Relaxed structures from a DFT study of Si on Cu's site at the 1/2⟨110⟩ edge dislocation in Cu (Fm-3m)

They can include metastable forms and reference structures, such as a clean host or a free molecule. Learned potentials proposed many of the starting structures, and made any amorphous part.

The defect in the dipole's cell (Cu743Si), relaxed in PBEsol with the first 502 atoms held:
744
Lattice="39.2928 0 0 0.0652 24.6673 2.1821 0 0 8.7284" pbc="T T T"
Cu 5.089 1.185 0.643
Cu 7.713 1.241 0.63
Cu 12.999 1.242 0.629
Cu 15.63 1.194 0.639
Cu 10.354 1.254 0.627
Cu 18.799 7.198 0.646
Cu 26.096 0.787 0.714
Cu 23.487 0.863 0.704
Cu 20.872 0.974 0.684
Cu 2.47 1.083 0.664
Cu 18.251 1.096 0.66
Cu 4.413 7.314 0.707
Cu 16.393 7.328 0.745
Cu 6.801 7.376 0.841
Cu 14.007 7.36 0.882
Cu 9.194 7.347 0.952
Cu 11.606 7.337 0.968
Cu 11.69 3.262 1.247
Cu 1.09 3.043 1.344
Cu 19.637 3.057 1.338
Cu 3.714 3.163 1.313
Cu 6.355 3.248 1.277
Cu 14.358 3.248 1.267
Cu 17.007 3.177 1.303
Cu 9.016 3.266 1.251
Cu 25.071 9.005 1.345
Cu 27.552 8.967 1.328
Cu 27.433 2.8 1.384
Cu 30.016 2.782 1.385
Cu 32.599 2.797 1.386
Cu 35.184 2.846 1.381
Cu 22.25 2.94 1.364
Cu 24.846 2.852 1.379
Cu 37.776 2.931 1.367
Cu 22.6 9.085 1.366
Cu 0.648 9.191 1.385
Cu 20.147 9.207 1.397
Cu 3.089 9.328 1.43
Cu 17.708 9.346 1.448
Cu 22.742 15.31 1.433
Cu 5.526 9.432 1.498
Cu 15.269 9.433 1.52
Cu 20.303 15.45 1.482
Cu 5.437 15.64 1.531
Cu 15.375 15.643 1.532
Cu 17.848 15.568 1.511
Cu 7.921 15.679 1.546
Cu 12.893 15.679 1.548
Cu 10.399 9.442 1.607
Cu 12.832 9.444 1.587
Cu 7.966 9.455 1.571
Cu 10.407 15.689 1.554
Cu 10.356 5.27 1.825
Cu 13.034 5.269 1.841
Cu 4.961 5.233 1.935
Cu 15.742 5.24 1.909
Cu 7.671 5.276 1.856
Cu 21.044 5.02 2.031
Cu 38.989 5.01 2.039
Cu 2.3 5.124 2.001
Cu 18.425 5.138 1.986
Cu 28.745 4.833 2.072
Cu 31.298 4.831 2.073
Cu 23.625 4.925 2.056
Cu 26.189 4.862 2.068
Cu 33.853 4.858 2.071
Cu 36.414 4.918 2.061
Cu 23.883 11.112 2.106
Cu 21.429 11.22 2.137
Cu 18.982 11.357 2.171
Cu 4.266 11.46 2.203
Cu 6.72 11.522 2.248
Cu 16.533 11.468 2.212
Cu 21.652 17.459 2.234
Cu 24.803 23.457 2.235
Cu 22.181 23.559 2.213
Cu 19.561 23.681 2.189
Cu 3.9 23.779 2.171
Cu 16.947 23.789 2.17
Cu 6.506 23.856 2.16
Cu 9.114 23.892 2.158
Cu 11.727 23.894 2.159
Cu 14.338 23.862 2.16
Cu 9.175 11.532 2.286
Cu 11.625 11.528 2.291
Cu 14.078 11.518 2.26
Cu 19.193 17.585 2.266
Cu 6.636 17.729 2.274
Cu 14.188 17.732 2.275
Cu 16.699 17.677 2.273
Cu 9.154 17.755 2.276
Cu 11.671 17.755 2.277
Cu 3.779 1.138 2.835
Cu 6.399 1.22 2.817
Cu 14.316 1.224 2.814
Cu 16.941 1.15 2.831
Cu 9.031 1.251 2.81
Cu 11.678 1.251 2.809
Cu 24.998 6.94 2.784
Cu 27.512 6.899 2.781
Cu 30.03 6.886 2.78
Cu 32.547 6.896 2.782
Cu 35.064 6.934 2.784
Cu 22.495 7.017 2.787
Cu 37.572 7.008 2.784
Cu 0.765 7.115 2.794
Cu 20.02 7.13 2.805
Cu 3.209 7.248 2.841
Cu 24.791 0.82 2.893
Cu 27.4 0.765 2.898
Cu 22.18 0.915 2.877
Cu 1.16 1.023 2.858
Cu 19.562 1.036 2.854
Cu 17.591 7.269 2.869
Cu 22.69 13.235 2.871
Cu 20.244 13.369 2.907
Cu 17.794 13.494 2.938
Cu 5.608 7.36 2.953
Cu 15.2 7.36 2.996
Cu 5.47 13.57 2.965
Cu 7.936 13.607 2.993
Cu 10.403 13.612 3.007
Cu 12.869 13.604 2.997
Cu 15.334 13.572 2.97
Cu 20.692 19.578 3.042
Cu 18.099 19.684 3.009
Cu 5.306 19.753 2.991
Cu 7.864 19.8 2.985
Cu 10.417 19.815 2.985
Cu 12.971 19.803 2.987
Cu 15.529 19.76 2.993
Cu 12.81 7.347 3.118
Cu 7.995 7.365 3.088
Cu 23.334 19.458 3.099
Cu 10.399 7.336 3.155
Cu 7.683 3.263 3.444
Cu 10.353 3.264 3.428
Cu 13.026 3.259 3.437
Cu 20.946 2.996 3.534
Cu 39.077 2.984 3.539
Cu 2.4 3.104 3.512
Cu 18.324 3.12 3.504
Cu 5.032 3.214 3.477
Cu 15.685 3.222 3.467
Cu 23.833 9.04 3.537
Cu 26.311 8.982 3.518
Cu 26.14 2.821 3.565
Cu 28.725 2.787 3.567
Cu 31.308 2.786 3.568
Cu 33.891 2.817 3.567
Cu 23.549 2.892 3.555
Cu 36.479 2.884 3.558
Cu 21.371 9.142 3.562
Cu 1.87 9.259 3.587
Cu 18.926 9.278 3.602
Cu 4.307 9.389 3.643
Cu 21.523 15.38 3.643
Cu 14.05 9.445 3.74
Cu 16.489 9.4 3.664
Cu 6.747 9.452 3.719
Cu 19.077 15.513 3.68
Cu 16.613 15.611 3.704
Cu 6.678 15.664 3.721
Cu 9.164 15.687 3.733
Cu 11.65 15.686 3.735
Cu 14.135 15.665 3.723
Cu 22.108 21.536 3.732
Cu 19.487 21.659 3.703
Cu 3.956 21.751 3.683
Cu 6.545 21.821 3.673
Cu 14.296 21.827 3.674
Cu 16.885 21.76 3.683
Cu 9.128 21.856 3.671
Cu 11.711 21.858 3.672
Cu 9.183 9.448 3.778
Cu 11.615 9.441 3.786
Cu 9.018 5.274 4.016
Cu 11.693 5.269 4.009
Cu 17.093 5.196 4.133
Cu 6.315 5.265 4.074
Cu 14.385 5.262 4.051
Cu 24.909 4.889 4.246
Cu 35.132 4.884 4.25
Cu 22.338 4.968 4.228
Cu 37.699 4.961 4.234
Cu 0.993 5.065 4.204
Cu 19.741 5.077 4.194
Cu 3.622 5.183 4.154
Cu 27.468 4.844 4.253
Cu 30.021 4.828 4.255
Cu 32.575 4.841 4.255
Cu 25.114 11.077 4.273
Cu 22.654 11.16 4.304
Cu 20.205 11.288 4.336
Cu 5.203 23.822 4.347
Cu 15.642 23.831 4.346
Cu 7.809 23.879 4.34
Cu 10.42 23.897 4.341
Cu 13.033 23.882 4.341
Cu 3.041 11.406 4.365
Cu 17.758 11.419 4.373
Cu 5.492 11.499 4.407
Cu 15.305 11.501 4.418
Cu 22.862 17.388 4.38
Cu 20.428 17.526 4.438
Cu 23.492 23.503 4.407
Cu 20.87 23.62 4.383
Cu 2.595 23.727 4.363
Cu 18.253 23.739 4.361
Cu 7.948 11.531 4.452
Cu 10.4 11.53 4.475
Cu 12.851 11.526 4.461
Cu 17.949 17.636 4.453
Cu 5.379 17.704 4.455
Cu 7.895 17.745 4.457
Cu 12.93 17.747 4.459
Cu 15.445 17.709 4.456
Cu 10.413 17.758 4.459
Cu 20.872 0.974 5.048
Cu 2.47 1.083 5.029
Cu 18.251 1.096 5.024
Cu 5.089 1.185 5.007
Cu 7.713 1.241 4.994
Cu 12.999 1.242 4.993
Cu 15.63 1.194 5.003
Cu 10.354 1.254 4.991
Cu 26.254 6.915 4.964
Cu 28.771 6.889 4.962
Cu 31.288 6.888 4.963
Cu 33.806 6.911 4.966
Cu 23.744 6.974 4.967
Cu 36.32 6.966 4.966
Cu 21.253 7.069 4.975
Cu 38.819 7.058 4.969
Cu 1.993 7.179 4.992
Cu 18.799 7.198 5.011
Cu 23.916 13.183 5.031
Cu 26.096 0.787 5.079
Cu 23.487 0.863 5.068
Cu 4.413 7.314 5.071
Cu 16.393 7.328 5.109
Cu 21.467 13.3 5.072
Cu 19.02 13.436 5.105
Cu 4.239 13.533 5.133
Cu 16.565 13.54 5.136
Cu 6.801 7.376 5.206
Cu 14.007 7.36 5.246
Cu 6.703 13.594 5.162
Cu 9.17 13.612 5.185
Cu 11.636 13.61 5.187
Cu 14.101 13.593 5.167
Cu 22.005 19.517 5.248
Cu 19.391 19.634 5.205
Cu 16.812 19.727 5.182
Cu 6.586 19.781 5.169
Cu 9.141 19.811 5.166
Cu 11.694 19.812 5.167
Cu 14.249 19.785 5.171
Cu 9.194 7.347 5.316
Cu 11.606 7.337 5.332
Cu 6.355 3.248 5.641
Cu 14.358 3.248 5.632
Cu 9.016 3.266 5.615
Cu 11.69 3.262 5.612
Cu 27.433 2.8 5.749
Cu 35.184 2.846 5.746
Cu 22.25 2.94 5.728
Cu 24.846 2.852 5.743
Cu 37.776 2.931 5.731
Cu 1.09 3.043 5.708
Cu 19.637 3.057 5.702
Cu 3.714 3.163 5.677
Cu 17.007 3.177 5.668
Cu 25.071 9.005 5.709
Cu 27.552 8.967 5.693
Cu 22.6 9.085 5.73
Cu 30.016 2.782 5.75
Cu 32.599 2.797 5.75
Cu 0.648 9.191 5.75
Cu 20.147 9.207 5.761
Cu 3.089 9.328 5.794
Cu 17.708 9.346 5.812
Cu 22.742 15.31 5.798
Cu 20.303 15.45 5.846
Cu 5.526 9.432 5.862
Cu 15.269 9.433 5.884
Cu 7.966 9.455 5.936
Cu 5.437 15.64 5.896
Cu 15.375 15.643 5.896
Cu 17.848 15.568 5.875
Cu 7.921 15.679 5.91
Cu 10.407 15.689 5.918
Cu 12.893 15.679 5.912
Cu 23.424 21.477 5.933
Cu 20.795 21.598 5.898
Cu 18.184 21.713 5.874
Cu 5.251 21.791 5.859
Cu 7.837 21.843 5.854
Cu 13.003 21.847 5.855
Cu 15.589 21.798 5.86
Cu 10.42 21.861 5.854
Cu 10.399 9.442 5.971
Cu 12.832 9.444 5.951
Cu 7.671 5.276 6.22
Cu 10.356 5.27 6.189
Cu 13.034 5.268 6.205
Cu 18.425 5.138 6.35
Cu 4.961 5.233 6.299
Cu 15.742 5.24 6.273
Cu 28.745 4.833 6.436
Cu 31.298 4.831 6.437
Cu 23.625 4.925 6.421
Cu 26.189 4.862 6.432
Cu 33.853 4.858 6.435
Cu 36.414 4.918 6.425
Cu 21.044 5.02 6.395
Cu 38.989 5.01 6.403
Cu 2.3 5.124 6.365
Cu 23.883 11.112 6.471
Cu 21.429 11.22 6.501
Cu 18.982 11.357 6.535
Cu 3.9 23.779 6.536
Cu 16.947 23.789 6.534
Cu 6.506 23.856 6.524
Cu 9.114 23.892 6.523
Cu 11.727 23.894 6.523
Cu 14.338 23.862 6.525
Cu 4.266 11.46 6.567
Cu 6.72 11.522 6.612
Cu 9.175 11.532 6.65
Cu 14.078 11.518 6.624
Cu 16.533 11.468 6.577
Cu 21.652 17.459 6.599
Cu 19.193 17.585 6.631
Cu 6.636 17.729 6.638
Cu 14.188 17.732 6.639
Cu 16.699 17.677 6.637
Cu 9.154 17.755 6.641
Cu 11.671 17.755 6.642
Cu 24.803 23.457 6.599
Cu 22.181 23.559 6.577
Cu 19.561 23.681 6.553
Cu 11.625 11.528 6.655
Cu 24.998 6.94 7.148
Cu 27.512 6.899 7.145
Cu 30.03 6.886 7.144
Cu 32.547 6.896 7.146
Cu 35.064 6.934 7.148
Cu 37.572 7.008 7.148
Cu 22.18 0.915 7.241
Cu 1.16 1.023 7.222
Cu 19.562 1.036 7.218
Cu 3.779 1.138 7.199
Cu 6.399 1.22 7.181
Cu 14.316 1.224 7.178
Cu 16.941 1.15 7.195
Cu 9.031 1.251 7.173
Cu 11.678 1.251 7.173
Cu 22.495 7.017 7.151
Cu 0.765 7.115 7.157
Cu 20.02 7.13 7.168
Cu 3.209 7.248 7.204
Cu 17.591 7.269 7.233
Cu 22.69 13.235 7.235
Cu 24.791 0.82 7.256
Cu 27.4 0.765 7.262
Cu 5.608 7.36 7.316
Cu 20.244 13.369 7.271
Cu 17.794 13.494 7.303
Cu 5.47 13.57 7.33
Cu 15.334 13.572 7.334
Cu 7.864 19.8 7.349
Cu 10.417 19.815 7.349
Cu 15.2 7.36 7.36
Cu 7.936 13.607 7.357
Cu 10.403 13.612 7.371
Cu 12.869 13.604 7.362
Cu 20.692 19.578 7.406
Cu 18.099 19.684 7.374
Cu 5.306 19.753 7.355
Cu 12.971 19.803 7.351
Cu 15.529 19.76 7.357
Cu 10.399 7.336 7.519
Cu 12.809 7.347 7.482
Cu 7.995 7.365 7.452
Cu 23.334 19.458 7.463
Cu 5.032 3.214 7.841
Cu 15.685 3.222 7.83
Cu 7.683 3.263 7.808
Cu 10.353 3.264 7.792
Cu 13.026 3.259 7.801
Cu 26.14 2.821 7.929
Cu 28.725 2.787 7.931
Cu 31.308 2.786 7.932
Cu 33.891 2.817 7.931
Cu 23.549 2.892 7.919
Cu 36.479 2.884 7.921
Cu 20.946 2.996 7.898
Cu 39.077 2.984 7.902
Cu 2.4 3.104 7.875
Cu 18.324 3.12 7.868
Cu 23.833 9.04 7.901
Cu 26.311 8.982 7.882
Cu 21.371 9.142 7.926
Cu 1.87 9.259 7.951
Cu 18.926 9.278 7.965
Cu 4.307 9.389 8.007
Cu 16.489 9.4 8.028
Cu 21.523 15.379 8.007
Cu 19.077 15.513 8.045
Cu 3.956 21.751 8.048
Cu 6.545 21.821 8.037
Cu 14.296 21.827 8.038
Cu 16.885 21.76 8.048
Cu 9.128 21.856 8.036
Cu 11.711 21.858 8.036
Cu 9.183 9.448 8.142
Cu 14.05 9.445 8.104
Cu 6.747 9.452 8.083
Cu 16.613 15.611 8.069
Cu 6.678 15.664 8.086
Cu 9.164 15.687 8.098
Cu 11.65 15.686 8.099
Cu 14.135 15.665 8.088
Cu 22.108 21.536 8.097
Cu 19.487 21.659 8.067
Cu 11.615 9.441 8.15
Cu 6.315 5.265 8.438
Cu 9.018 5.274 8.38
Cu 11.693 5.269 8.373
Cu 14.385 5.262 8.414
Cu 3.622 5.183 8.518
Cu 17.093 5.196 8.497
Cu 27.468 4.844 8.616
Cu 30.021 4.828 8.618
Cu 32.575 4.841 8.619
Cu 24.909 4.889 8.609
Cu 35.132 4.884 8.613
Cu 22.338 4.968 8.592
Cu 37.699 4.961 8.597
Cu 0.993 5.065 8.568
Cu 19.741 5.077 8.558
Cu 25.114 11.077 8.637
Cu 22.654 11.16 8.668
Cu 20.205 11.288 8.699
Cu 3.041 11.406 8.729
Cu 17.758 11.419 8.737
Cu 22.862 17.388 8.744
Cu 20.87 23.62 8.748
Cu 2.595 23.727 8.727
Cu 18.253 23.739 8.725
Cu 5.203 23.822 8.711
Cu 15.642 23.831 8.711
Cu 7.809 23.879 8.705
Cu 10.42 23.897 8.706
Cu 13.033 23.882 8.706
Cu 5.492 11.499 8.771
Cu 7.948 11.531 8.816
Cu 10.4 11.53 8.839
Cu 12.851 11.526 8.825
Cu 15.305 11.501 8.782
Cu 20.428 17.526 8.803
Cu 17.949 17.636 8.818
Cu 5.379 17.704 8.82
Cu 7.895 17.745 8.822
Cu 12.93 17.747 8.823
Cu 15.445 17.709 8.821
Cu 10.413 17.758 8.824
Cu 23.492 23.503 8.771
Cu 26.254 6.915 9.328
Cu 28.771 6.889 9.326
Cu 31.288 6.888 9.327
Cu 33.806 6.911 9.329
Cu 23.744 6.974 9.331
Cu 36.32 6.966 9.33
Cu 21.253 7.069 9.338
Cu 38.819 7.058 9.332
Cu 1.993 7.179 9.356
Cu 23.916 13.183 9.396
Cu 21.467 13.3 9.436
Cu 19.02 13.436 9.47
Cu 4.239 13.533 9.498
Cu 16.565 13.54 9.501
Cu 6.703 13.594 9.527
Cu 9.17 13.612 9.549
Cu 14.101 13.593 9.532
Cu 16.812 19.727 9.546
Cu 6.586 19.781 9.534
Cu 9.141 19.811 9.531
Cu 11.694 19.812 9.532
Cu 14.249 19.785 9.536
Cu 11.636 13.61 9.552
Cu 22.005 19.517 9.613
Cu 19.391 19.634 9.57
Cu 18.184 21.713 10.239
Cu 5.251 21.791 10.224
Cu 7.837 21.843 10.218
Cu 13.003 21.847 10.22
Cu 15.589 21.798 10.224
Cu 10.42 21.861 10.219
Cu 23.424 21.477 10.297
Cu 20.795 21.598 10.263
Cu 31.32 0.749 0.717
Cu 28.707 0.75 0.716
Cu 33.927 0.782 0.716
Cu 36.532 0.855 0.705
Cu 39.145 0.963 0.687
Cu 30.038 8.955 1.322
Cu 32.524 8.961 1.328
Cu 35.009 8.997 1.343
Cu 37.483 9.075 1.359
Cu 25.18 15.216 1.362
Cu 34.923 15.215 1.372
Cu 37.363 15.305 1.44
Cu 0.509 15.441 1.487
Cu 2.964 15.56 1.513
Cu 28.858 17.306 1.913
Cu 31.282 17.311 1.913
Cu 26.454 17.281 2.008
Si 33.657 17.257 2.009
Cu 28.812 11.034 2.054
Cu 31.278 11.031 2.054
Cu 33.745 11.043 2.076
Cu 26.346 11.054 2.075
Cu 36.209 11.101 2.104
Cu 38.665 11.207 2.131
Cu 24.064 17.326 2.144
Cu 1.818 11.342 2.164
Cu 36.02 17.329 2.157
Cu 38.447 17.453 2.245
Cu 27.431 23.406 2.246
Cu 30.079 23.389 2.247
Cu 32.717 23.399 2.244
Cu 35.341 23.45 2.233
Cu 37.963 23.551 2.214
Cu 1.288 23.67 2.191
Cu 1.624 17.576 2.271
Cu 4.123 17.67 2.273
Cu 25.143 13.148 2.825
Cu 27.597 13.119 2.78
Cu 30.048 13.114 2.763
Cu 32.5 13.111 2.784
Cu 34.956 13.138 2.827
Cu 30.015 0.746 2.898
Cu 32.625 0.76 2.899
Cu 35.23 0.813 2.893
Cu 37.836 0.905 2.878
Cu 37.41 13.222 2.87
Cu 0.561 13.358 2.906
Cu 3.01 13.484 2.937
Cu 0.151 19.568 3.04
Cu 2.739 19.674 3.009
Cu 36.82 19.453 3.092
Cu 34.101 19.342 3.162
Cu 26.036 19.384 3.181
Cu 28.729 19.376 3.23
Cu 31.377 19.387 3.239
Cu 28.795 8.958 3.506
Cu 31.281 8.955 3.506
Cu 33.767 8.974 3.518
Cu 36.247 9.03 3.533
Cu 26.399 15.2 3.506
Cu 28.832 15.203 3.455
Cu 31.258 15.192 3.466
Cu 33.702 15.187 3.514
Cu 38.714 9.129 3.553
Cu 36.157 15.234 3.596
Cu 23.96 15.253 3.582
Cu 38.585 15.373 3.648
Cu 1.736 15.504 3.684
Cu 4.199 15.605 3.705
Cu 38.035 21.53 3.732
Cu 1.358 21.649 3.704
Cu 24.744 21.429 3.77
Cu 27.399 21.388 3.801
Cu 30.066 21.389 3.814
Cu 32.75 21.371 3.794
Cu 35.392 21.41 3.759
Cu 27.645 17.294 4.133
Cu 30.054 17.309 4.085
Cu 32.471 17.294 4.117
Cu 27.579 11.041 4.244
Cu 30.045 11.031 4.233
Cu 32.512 11.035 4.245
Cu 34.977 11.068 4.271
Cu 37.438 11.148 4.3
Cu 0.596 11.274 4.329
Cu 25.255 17.288 4.259
Cu 34.856 17.267 4.277
Cu 37.246 17.383 4.395
Cu 0.392 17.518 4.445
Cu 26.114 23.426 4.424
Cu 28.75 23.398 4.431
Cu 31.402 23.389 4.429
Cu 34.032 23.417 4.421
Cu 36.649 23.492 4.404
Cu 39.272 23.61 4.384
Cu 2.874 17.627 4.455
Cu 28.823 13.116 4.949
Cu 26.37 13.128 4.984
Cu 31.274 13.111 4.953
Cu 33.728 13.12 4.987
Cu 36.183 13.169 5.035
Cu 31.32 0.749 5.081
Cu 28.707 0.752 5.08
Cu 33.927 0.781 5.08
Cu 36.532 0.855 5.069
Cu 39.144 0.962 5.051
Cu 38.631 13.29 5.07
Cu 1.785 13.424 5.105
Cu 38.136 19.51 5.247
Cu 1.449 19.624 5.204
Cu 4.025 19.718 5.18
Cu 24.68 19.411 5.322
Cu 35.463 19.401 5.308
Cu 27.389 19.376 5.394
Cu 30.064 19.376 5.421
Cu 32.742 19.372 5.398
Cu 30.049 15.202 5.634
Cu 30.038 8.954 5.686
Cu 32.524 8.962 5.693
Cu 35.008 8.998 5.707
Cu 37.483 9.074 5.724
Cu 25.18 15.216 5.727
Cu 27.618 15.199 5.656
Cu 32.484 15.192 5.66
Cu 34.926 15.203 5.733
Cu 37.364 15.304 5.806
Cu 0.509 15.441 5.85
Cu 2.964 15.56 5.878
Cu 36.716 21.469 5.926
Cu 39.344 21.59 5.899
Cu 2.659 21.703 5.875
Cu 26.07 21.399 5.97
Cu 28.734 21.385 5.992
Cu 31.409 21.38 5.989
Cu 34.075 21.391 5.961
Cu 28.847 17.305 6.278
Cu 31.263 17.302 6.27
Cu 28.812 11.033 6.418
Cu 31.277 11.029 6.418
Cu 33.745 11.046 6.44
Cu 26.345 11.054 6.44
Cu 26.449 17.282 6.373
Cu 33.657 17.27 6.376
Cu 36.209 11.098 6.469
Cu 38.665 11.207 6.495
Cu 1.819 11.341 6.529
Cu 24.062 17.326 6.509
Cu 36.039 17.319 6.526
Cu 38.457 17.452 6.609
Cu 1.628 17.576 6.636
Cu 4.124 17.67 6.638
Cu 27.431 23.406 6.611
Cu 30.076 23.392 6.612
Cu 32.719 23.397 6.61
Cu 35.342 23.451 6.597
Cu 37.961 23.55 6.576
Cu 1.288 23.67 6.556
Cu 27.597 13.118 7.145
Cu 30.047 13.112 7.127
Cu 32.499 13.109 7.148
Cu 37.837 0.906 7.243
Cu 25.142 13.148 7.19
Cu 34.957 13.134 7.193
Cu 37.409 13.225 7.234
Cu 30.014 0.746 7.262
Cu 32.624 0.761 7.263
Cu 35.229 0.814 7.258
Cu 0.561 13.357 7.27
Cu 3.011 13.484 7.301
Cu 0.151 19.568 7.404
Cu 2.739 19.674 7.373
Cu 26.036 19.385 7.545
Cu 34.112 19.378 7.53
Cu 36.81 19.451 7.452
Cu 28.727 19.375 7.592
Cu 31.402 19.369 7.597
Cu 28.833 15.201 7.82
Cu 31.265 15.193 7.819
Cu 28.796 8.958 7.87
Cu 31.282 8.956 7.871
Cu 33.767 8.975 7.881
Cu 36.247 9.03 7.898
Cu 38.714 9.129 7.917
Cu 26.4 15.2 7.871
Cu 33.704 15.178 7.866
Cu 23.96 15.253 7.947
Cu 36.146 15.244 7.952
Cu 38.582 15.371 8.013
Cu 1.734 15.504 8.048
Cu 4.199 15.606 8.069
Cu 24.744 21.43 8.134
Cu 35.399 21.426 8.125
Cu 38.033 21.529 8.093
Cu 1.357 21.649 8.068
Cu 27.4 21.387 8.166
Cu 30.072 21.381 8.175
Cu 32.746 21.371 8.163
Cu 30.056 17.308 8.444
Cu 27.647 17.293 8.498
Cu 32.462 17.277 8.491
Cu 27.579 11.041 8.608
Cu 30.046 11.032 8.597
Cu 32.512 11.036 8.61
Cu 34.977 11.068 8.638
Cu 25.257 17.288 8.624
Cu 34.842 17.283 8.646
Cu 37.438 11.15 8.664
Cu 0.596 11.273 8.693
Cu 39.272 23.61 8.748
Cu 37.243 17.383 8.755
Cu 0.389 17.517 8.81
Cu 2.872 17.627 8.82
Cu 26.115 23.425 8.789
Cu 28.752 23.395 8.794
Cu 31.4 23.389 8.793
Cu 34.031 23.418 8.788
Cu 36.652 23.497 8.77
Cu 26.37 13.128 9.348
Cu 28.823 13.116 9.314
Cu 31.275 13.116 9.316
Cu 33.728 13.121 9.353
Cu 36.182 13.178 9.398
Cu 38.632 13.289 9.435
Cu 1.785 13.424 9.468
Cu 4.024 19.718 9.545
Cu 38.133 19.509 9.606
Cu 1.447 19.624 9.569
Cu 24.68 19.412 9.686
Cu 35.488 19.424 9.663
Cu 32.755 19.346 9.763
Cu 27.388 19.376 9.758
Cu 30.058 19.375 9.777
Cu 27.619 15.199 10.022
Cu 30.05 15.204 9.995
Cu 32.485 15.196 10.03
Cu 2.659 21.703 10.239
Cu 26.069 21.4 10.334
Cu 34.072 21.386 10.327
Cu 36.721 21.476 10.295
Cu 39.344 21.589 10.263
Cu 28.734 21.384 10.355
Cu 31.414 21.371 10.35
